Relaxed structures: P3221 SiO2(10-11) on Fd-3m C(110)

1 cell of SiO2(10-11) on 4 of C(110), with [1-210] along [1-10]; the film is strained by +4.0% and +3.3% in the plane and −0.3% along its normal. The learned potential PET-MAD placed the film on the substrate, for up to three pairs of terminations. DFT then relaxed up to 6 Å on each side of the interface, with the rest of the substrate held and the rest of the film rigid, and the same atoms of each slab alone.

The interface (88 C, 8 H, 36 O and 18 Si atoms), relaxed in r2SCAN+rVV10:
150
Lattice="-5.0329 0 0 -2.5165 -7.1176 0 0 0 48" pbc="T T F"
H -5.034 -5.921 6.741
H -2.518 -5.921 6.741
H -6.292 -3.867 6.741
H -3.775 -3.867 6.741
H -5.034 -2.362 6.741
H -2.518 -2.362 6.741
H -3.775 -0.309 6.741
H -1.259 -0.309 6.741
C -5.033 -5.32 7.652
C -2.517 -5.32 7.652
C -6.291 -4.468 7.653
C -3.775 -4.468 7.653
C -5.033 -1.761 7.652
C -2.517 -1.761 7.652
C -3.775 -0.909 7.653
C -1.258 -0.909 7.653
C -6.292 -7.115 8.881
C -3.775 -7.115 8.881
C -5.033 -6.232 8.881
C -2.517 -6.232 8.881
C -3.775 -3.556 8.881
C -1.259 -3.556 8.881
C -5.033 -2.673 8.881
C -2.517 -2.673 8.881
C -5.033 -5.339 10.137
C -2.516 -5.339 10.137
C -6.292 -4.449 10.137
C -3.775 -4.449 10.137
C -5.033 -1.78 10.137
C -2.516 -1.78 10.137
C -3.775 -0.89 10.137
C -1.259 -0.89 10.137
C -5.033 -6.228 11.391
C -2.517 -6.228 11.391
C -3.775 -3.559 11.391
C -1.258 -3.559 11.391
C -5.033 -2.669 11.391
C -2.517 -2.669 11.391
C -3.775 0 11.391
C -1.258 0 11.391
C -5.033 -5.338 12.649
C -2.517 -5.338 12.649
C -6.291 -4.449 12.649
C -3.775 -4.449 12.649
C -5.033 -1.779 12.649
C -2.517 -1.779 12.649
C -3.775 -0.89 12.649
C -1.258 -0.89 12.649
C -5.033 -6.228 13.908
C -2.517 -6.228 13.908
C -3.775 -3.559 13.908
C -1.258 -3.559 13.908
C -5.033 -2.669 13.908
C -2.517 -2.669 13.908
C -3.775 0 13.908
C -1.258 0 13.908
C -5.033 -5.338 15.166
C -2.517 -5.338 15.166
C -6.291 -4.449 15.166
C -3.775 -4.449 15.166
C -5.033 -1.779 15.166
C -2.517 -1.779 15.166
C -3.775 -0.89 15.166
C -1.258 -0.89 15.166
C -5.033 -6.228 16.424
C -2.517 -6.228 16.424
C -3.775 -3.559 16.424
C -1.258 -3.559 16.424
C -5.033 -2.669 16.424
C -2.517 -2.669 16.424
C -3.775 0 16.424
C -1.258 0 16.424
C -5.031 -5.329 17.689
C -2.517 -5.335 17.67
C -6.293 -4.439 17.68
C -3.773 -4.442 17.674
C -5.032 -1.784 17.686
C -2.515 -1.774 17.7
C -3.775 -0.896 17.67
C -1.258 -0.895 17.679
C -6.288 -7.103 18.942
C -2.514 -6.242 18.908
C -3.779 -7.11 18.962
C -5.03 -6.263 18.985
C -3.76 -3.531 18.984
C -1.26 -3.526 18.982
C -5.032 -2.691 18.987
C -2.514 -2.662 18.975
C -3.775 -4.553 20.04
C -3.804 -0.992 20.006
C -2.479 -5.337 20.132
C -5.024 -5.2 20.058
C -6.263 -4.503 20.082
C -5.04 -1.694 20.146
C -1.246 -1 20.06
C -2.537 -1.677 20.368
O -2.445 -6.199 21.234
Si -2.919 -2.101 22.323
O -3.607 -3.559 22.536
Si -6.599 -6.43 22.584
O -5.077 -5.87 22.614
O -3.97 -0.914 22.759
Si -3.955 -4.93 23.335
O -1.762 -1.921 23.49
O -2.557 -5.718 23.66
O -4.654 -4.561 24.708
Si -1.715 -1.742 25.123
O -0.557 -0.704 25.584
O -3.075 -1.138 25.75
O -1.55 -3.208 25.794
Si -5.589 -4.46 25.992
O -6.42 -5.814 26.336
Si -4.262 -0.287 26.413
O -4.489 -4.092 27.112
O -4.49 -0.652 28.001
Si -3.948 -4.398 28.598
O -3.838 -6.011 28.787
O -2.497 -3.692 28.776
Si -0.41 -0.167 29.212
O -5.011 -3.757 29.649
O -1.324 -1.439 29.639
Si -1.431 -3.053 29.827
O -7.006 -6.802 30.423
O -1.974 -3.362 31.312
Si -6.464 -7.108 31.91
O -5.013 -6.402 32.088
O -3.838 -1.603 32.098
Si -2.926 -2.877 32.523
O -2.495 -6.467 32.96
O -3.84 -4.149 32.951
Si -3.947 -5.763 33.138
O -1.973 -2.395 33.734
O -4.49 -6.072 34.623
Si -1.431 -2.7 35.221
O -6.355 -4.314 35.409
O -4.993 -2.034 35.405
Si -5.444 -5.59 35.828
O -6.397 -6.862 36.186
O -2.452 -2.01 36.324
Si -3.94 -1.331 36.405
O -4.486 -5.212 37.049
O -4.532 -1.6 37.919
Si -3.976 -5.386 38.574
O -2.481 -4.814 38.638
Si -0.833 -1.379 38.748
O -3.943 -7.054 38.834
O -1.454 -2.558 39.521
O -5.048 -4.744 39.552
Si -1.546 -4.26 39.913
O -2.142 -4.519 41.293

The slab of Fd-3m C(110) alone (88 C and 8 H atoms), relaxed in r2SCAN+rVV10:
96
Lattice="-5.0329 0 0 -2.5165 -7.1176 0 0 0 26.88" pbc="T T F"
H -5.034 -5.921 6.795
H -2.518 -5.921 6.795
H -6.292 -3.867 6.795
H -3.775 -3.867 6.795
H -5.034 -2.362 6.795
H -2.518 -2.362 6.795
H -3.775 -0.309 6.795
H -1.259 -0.309 6.795
C -5.033 -5.32 7.706
C -2.517 -5.32 7.706
C -6.291 -4.468 7.706
C -3.775 -4.468 7.706
C -5.033 -1.761 7.706
C -2.517 -1.761 7.706
C -3.775 -0.909 7.706
C -1.258 -0.909 7.706
C -6.292 -7.115 8.934
C -3.775 -7.115 8.934
C -5.033 -6.232 8.935
C -2.517 -6.232 8.935
C -3.775 -3.556 8.934
C -1.259 -3.556 8.934
C -5.033 -2.673 8.935
C -2.517 -2.673 8.935
C -5.033 -5.339 10.191
C -2.516 -5.339 10.191
C -6.292 -4.449 10.19
C -3.775 -4.449 10.19
C -5.033 -1.78 10.191
C -2.516 -1.78 10.191
C -3.775 -0.89 10.19
C -1.259 -0.89 10.19
C -5.033 -6.228 11.445
C -2.517 -6.228 11.445
C -3.775 -3.559 11.445
C -1.258 -3.559 11.445
C -5.033 -2.669 11.445
C -2.517 -2.669 11.445
C -3.775 0 11.445
C -1.258 0 11.445
C -5.033 -5.338 12.703
C -2.517 -5.338 12.703
C -6.291 -4.449 12.703
C -3.775 -4.449 12.703
C -5.033 -1.779 12.703
C -2.517 -1.779 12.703
C -3.775 -0.89 12.703
C -1.258 -0.89 12.703
C -5.033 -6.228 13.961
C -2.517 -6.228 13.961
C -3.775 -3.559 13.961
C -1.258 -3.559 13.961
C -5.033 -2.669 13.961
C -2.517 -2.669 13.961
C -3.775 0 13.961
C -1.258 0 13.961
C -5.033 -5.338 15.219
C -2.517 -5.338 15.219
C -6.291 -4.449 15.219
C -3.775 -4.449 15.219
C -5.033 -1.779 15.219
C -2.517 -1.779 15.219
C -3.775 -0.89 15.219
C -1.258 -0.89 15.219
C -5.033 -6.228 16.478
C -2.517 -6.228 16.478
C -3.775 -3.559 16.478
C -1.258 -3.559 16.478
C -5.033 -2.669 16.478
C -2.517 -2.669 16.478
C -3.775 0 16.478
C -1.258 0 16.478
C -5.033 -5.333 17.729
C -2.517 -5.333 17.729
C -6.292 -4.449 17.732
C -3.775 -4.449 17.732
C -5.03 -1.775 17.729
C -2.515 -1.777 17.73
C -3.772 -0.889 17.732
C -1.257 -0.891 17.731
C -6.291 -7.078 19.024
C -3.773 -7.079 19.023
C -5.032 -6.261 19.023
C -2.516 -6.259 19.024
C -3.774 -3.521 19.024
C -1.258 -3.521 19.025
C -5.033 -2.701 19.023
C -2.516 -2.702 19.024
C -5.033 -5.231 20.081
C -2.516 -5.23 20.081
C -6.291 -4.552 20.081
C -3.775 -4.552 20.08
C -5.031 -1.671 20.08
C -2.515 -1.67 20.079
C -3.773 -0.992 20.08
C -1.256 -0.992 20.079

The strained slab of P3221 SiO2(10-11) alone (36 O and 18 Si atoms), relaxed in r2SCAN+rVV10:
54
Lattice="-5.0329 0 0 -2.5165 -7.1176 0 0 0 34.56" pbc="T T F"
O -2.177 -5.459 7.057
Si -6.521 -5.926 8.326
O -3.941 -0.542 8.601
O -4.953 -5.552 8.679
O -3.791 -3.194 9.232
Si -3.25 -1.732 9.293
Si -3.86 -4.845 9.582
O -2.379 -5.467 9.692
O -1.972 -1.469 10.203
O -4.441 -4.881 11.105
Si -1.416 -1.696 11.733
O -4.98 -1 11.851
O -1.35 -3.277 11.998
Si -5.422 -4.552 12.308
O -6.338 -5.835 12.722
O -2.479 -0.994 12.725
Si -3.94 -0.315 12.926
O -4.463 -4.098 13.528
O -4.464 -0.657 14.417
Si -3.922 -4.403 15.015
O -3.812 -6.017 15.203
O -2.471 -3.698 15.193
Si -0.384 -0.173 15.628
O -4.985 -3.763 16.066
O -1.298 -1.445 16.056
Si -1.405 -3.059 16.243
O -6.98 -6.808 16.839
O -1.948 -3.368 17.728
Si -6.438 -7.114 18.326
O -4.987 -6.408 18.504
O -3.813 -1.609 18.514
Si -2.9 -2.883 18.939
O -2.469 -6.473 19.377
O -3.814 -4.155 19.367
Si -3.921 -5.769 19.554
O -1.947 -2.401 20.151
O -4.464 -6.078 21.04
Si -1.405 -2.706 21.637
O -6.329 -4.32 21.826
O -4.967 -2.04 21.821
Si -5.418 -5.596 22.244
O -6.371 -6.868 22.602
O -2.426 -2.016 22.74
Si -3.914 -1.337 22.822
O -4.46 -5.218 23.465
O -4.506 -1.606 24.335
Si -3.95 -5.391 24.99
O -2.455 -4.82 25.054
O -3.917 -7.06 25.25
Si -0.807 -1.385 25.165
O -1.428 -2.564 25.938
O -5.022 -4.75 25.969
Si -1.52 -4.265 26.33
O -2.116 -4.525 27.709

The interface (88 C, 8 H, 36 O and 18 Si atoms), relaxed in r2SCAN+rVV10:
150
Lattice="-5.0329 0 0 -2.5165 -7.1176 0 0 0 48" pbc="T T F"
H -5.034 -5.921 7.107
H -2.518 -5.921 7.107
H -6.292 -3.867 7.107
H -3.775 -3.867 7.107
H -5.034 -2.362 7.107
H -2.518 -2.362 7.107
H -3.775 -0.309 7.107
H -1.259 -0.309 7.107
C -5.033 -5.32 8.018
C -2.517 -5.32 8.018
C -6.291 -4.468 8.018
C -3.775 -4.468 8.018
C -5.033 -1.761 8.018
C -2.517 -1.761 8.018
C -3.775 -0.909 8.018
C -1.258 -0.909 8.018
C -6.292 -7.115 9.247
C -3.775 -7.115 9.247
C -5.033 -6.232 9.247
C -2.517 -6.232 9.247
C -3.775 -3.556 9.247
C -1.259 -3.556 9.247
C -5.033 -2.673 9.247
C -2.517 -2.673 9.247
C -5.033 -5.339 10.503
C -2.516 -5.339 10.503
C -6.292 -4.449 10.502
C -3.775 -4.449 10.502
C -5.033 -1.78 10.503
C -2.516 -1.78 10.503
C -3.775 -0.89 10.502
C -1.259 -0.89 10.502
C -5.033 -6.228 11.757
C -2.517 -6.228 11.757
C -3.775 -3.559 11.757
C -1.258 -3.559 11.757
C -5.033 -2.669 11.757
C -2.517 -2.669 11.757
C -3.775 0 11.757
C -1.258 0 11.757
C -5.033 -5.338 13.015
C -2.517 -5.338 13.015
C -6.291 -4.449 13.015
C -3.775 -4.449 13.015
C -5.033 -1.779 13.015
C -2.517 -1.779 13.015
C -3.775 -0.89 13.015
C -1.258 -0.89 13.015
C -5.033 -6.228 14.274
C -2.517 -6.228 14.274
C -3.775 -3.559 14.274
C -1.258 -3.559 14.274
C -5.033 -2.669 14.274
C -2.517 -2.669 14.274
C -3.775 0 14.274
C -1.258 0 14.274
C -5.033 -5.338 15.532
C -2.517 -5.338 15.532
C -6.291 -4.449 15.532
C -3.775 -4.449 15.532
C -5.033 -1.779 15.532
C -2.517 -1.779 15.532
C -3.775 -0.89 15.532
C -1.258 -0.89 15.532
C -5.033 -6.228 16.79
C -2.517 -6.228 16.79
C -3.775 -3.559 16.79
C -1.258 -3.559 16.79
C -5.033 -2.669 16.79
C -2.517 -2.669 16.79
C -3.775 0 16.79
C -1.258 0 16.79
C -5.033 -5.33 18.045
C -2.519 -5.328 18.046
C -3.771 -4.454 18.043
C -5.033 -1.784 18.043
C -2.514 -1.782 18.041
C -3.778 -0.893 18.044
C -1.258 -0.892 18.039
C -6.292 -4.451 18.054
C -6.293 -7.058 19.327
C -3.783 -7.053 19.322
C -5.048 -6.205 19.3
C -2.52 -6.23 19.344
C -6.278 -3.583 19.334
C -3.767 -3.554 19.342
C -5.03 -2.735 19.335
C -2.507 -2.724 19.33
C -5.029 -1.663 20.342
C -1.258 -0.994 20.333
C -2.507 -1.68 20.376
C -3.769 -0.996 20.351
C -2.53 -5.224 20.459
C -3.74 -4.554 20.456
C -5.01 -5.35 20.568
C -6.295 -4.441 20.623
O -4.884 -6.242 21.655
Si -6.333 -3.695 22.418
O -4.934 -2.924 22.632
O -2.413 -2.737 23.065
Si -5.485 -6.355 23.161
O -6.4 -5.039 23.337
O -3.844 -0.58 23.389
Si -3.838 -2.195 23.554
O -4.239 -6.33 24.181
O -4.143 -2.592 25.087
Si -3.74 -6.56 25.7
O -2.324 -5.811 25.927
O -1.095 -1.041 25.938
Si -5.147 -2.27 26.318
O -4.835 -5.946 26.721
O -6.032 -3.587 26.667
Si -6.244 -5.181 26.925
O -4.225 -1.777 27.547
O -6.743 -5.455 28.437
Si -3.684 -2.083 29.034
O -3.575 -3.696 29.223
O -2.232 -1.377 29.212
Si -2.662 -4.97 29.648
O -3.576 -6.242 30.075
O -4.747 -1.442 30.085
Si -1.167 -0.739 30.262
O -1.709 -4.487 30.859
O -1.71 -1.047 31.748
Si -6.2 -4.793 32.346
O -6.091 -6.406 32.534
O -4.749 -4.088 32.524
Si -2.662 -0.563 32.959
O -2.231 -4.153 33.396
O -3.576 -1.835 33.387
Si -3.683 -3.449 33.574
O -1.709 -0.08 34.17
O -4.226 -3.757 35.059
Si -1.167 -0.386 35.657
O -7.27 -6.801 35.844
O -1.058 -1.999 35.845
Si -5.191 -3.288 36.254
O -4.762 -6.895 36.713
O -6.091 -4.558 36.694
Si -6.211 -6.175 36.915
O -4.265 -2.782 37.494
O -6.756 -6.491 38.388
Si -3.724 -3.147 38.965
O -3.502 -4.697 39.145
O -2.368 -2.255 39.233
Si -2.449 -5.849 39.739
Si -1.067 -1.556 39.74
O -4.835 -2.465 39.981
O -1.041 -0.035 40.027
O -6.596 -5.419 40.904

The strained slab of P3221 SiO2(10-11) alone (36 O and 18 Si atoms), relaxed in r2SCAN+rVV10:
54
Lattice="-5.0329 0 0 -2.5165 -7.1176 0 0 0 32" pbc="T T F"
O -5.952 -5.283 6.546
O -2.84 -3.19 7.388
O -5.388 -2.766 7.372
Si -1.425 -3.973 7.479
O -3.829 -0.635 7.761
Si -5.735 -6.245 7.899
Si -4.006 -2.25 8.038
O -4.266 -6.424 8.588
O -6.424 -4.993 8.785
O -4.128 -2.526 9.626
Si -4.005 -6.592 10.21
O -1.098 -1.029 10.464
O -2.911 -5.547 10.751
Si -5.155 -2.266 10.869
O -5.393 -6.256 10.962
O -6.019 -3.61 11.203
Si -6.505 -5.167 11.408
O -4.236 -1.77 12.1
O -6.753 -5.447 12.989
Si -3.694 -2.076 13.586
O -3.585 -3.689 13.775
O -2.243 -1.37 13.764
Si -2.673 -4.963 14.2
O -3.587 -6.235 14.627
O -4.758 -1.435 14.637
Si -1.177 -0.731 14.815
O -1.719 -4.48 15.411
O -1.72 -1.04 16.3
Si -6.211 -4.786 16.898
O -6.101 -6.399 17.086
O -4.759 -4.08 17.076
Si -2.673 -0.556 17.511
O -2.241 -4.145 17.948
O -3.587 -1.827 17.939
Si -3.694 -3.442 18.126
O -1.719 -0.073 18.722
O -4.237 -3.75 19.611
Si -1.178 -0.379 20.209
O -7.281 -6.793 20.396
O -1.069 -1.992 20.398
Si -5.202 -3.281 20.806
O -6.101 -4.551 21.246
O -4.772 -6.887 21.265
Si -6.222 -6.168 21.467
O -4.276 -2.775 22.046
O -6.767 -6.484 22.94
Si -3.735 -3.14 23.517
O -3.512 -4.69 23.698
O -2.378 -2.248 23.785
Si -2.459 -5.842 24.291
Si -1.077 -1.548 24.292
O -4.846 -2.458 24.533
O -1.051 -0.027 24.579
O -6.606 -5.412 25.456
